Relaxed structures from a DFT study of rutile TiO2 with 1 Hf for Ti in 8 formula units; (110) film at 0% biaxial strain

They can include metastable forms, forms that only their symmetry keeps from distorting, and reference structures, such as a clean host or a free molecule. Many lattices were held, and may come from another functional. Learned potentials proposed many of the starting structures, and made any amorphous part.

A crystal, started in the rutile structure (HfTi7O16), relaxed in PBEsol while clamped as a (110) film:
{"group": "C2/m", "cell": {"a": 13.606, "b": 6.511, "c": 6.587, "beta": 118.94}, "sites": [["Hf", "2b", 0, 0.5, 0], ["O", "4i", 0.0001, 0.5, 0.6882], ["O", "4i", 0.0002, 0, 0.8065], ["O", "4i", 0.2486, 0.5, 0.9433], ["O", "4i", 0.2488, 0.5, 0.5553], ["O", "8j", 0.123, 0.195, 0.6222], ["O", "8j", 0.134, 0.2994, 0.1345], ["Ti", "2c", 0, 0, 0.5], ["Ti", "4i", 0.1258, 0, 0.108], ["Ti", "4i", 0.126, 0.5, 0.6379], ["Ti", "4i", 0.2458, 0, 0.722]]}

A crystal, started in the rutile structure (HfTi7O16), relaxed in r2SCAN+rVV10 while clamped as a (110) film:
{"group": "C2/m", "cell": {"a": 13.63, "b": 6.505, "c": 6.565, "beta": 118.78}, "sites": [["Hf", "2b", 0, 0.5, 0], ["O", "4i", 0.0002, 0.5, 0.3123], ["O", "4i", 0.0004, 0, 0.1944], ["O", "4i", 0.2487, 0.5, 0.5533], ["O", "4i", 0.2488, 0.5, 0.9431], ["O", "8j", 0.1231, 0.195, 0.6239], ["O", "8j", 0.1336, 0.2993, 0.1331], ["Ti", "2c", 0, 0, 0.5], ["Ti", "4i", 0.126, 0.5, 0.6163], ["Ti", "4i", 0.1261, 0, 0.1416], ["Ti", "4i", 0.2459, 0, 0.7654]]}

A crystal, started in the rutile structure (HfTi7O16), relaxed in LDA while clamped as a (110) film:
{"group": "C2/m", "cell": {"a": 13.495, "b": 6.464, "c": 6.509, "beta": 118.83}, "sites": [["Hf", "2b", 0, 0.5, 0], ["O", "4i", 0.0003, 0.5, 0.3125], ["O", "4i", 0.0003, 0, 0.1945], ["O", "4i", 0.2489, 0.5, 0.9452], ["O", "4i", 0.2491, 0.5, 0.5548], ["O", "8j", 0.123, 0.1955, 0.6228], ["O", "8j", 0.1341, 0.2989, 0.1342], ["Ti", "2c", 0, 0, 0.5], ["Ti", "4i", 0.1259, 0, 0.1129], ["Ti", "4i", 0.1263, 0.5, 0.6343], ["Ti", "4i", 0.2456, 0, 0.7297]]}
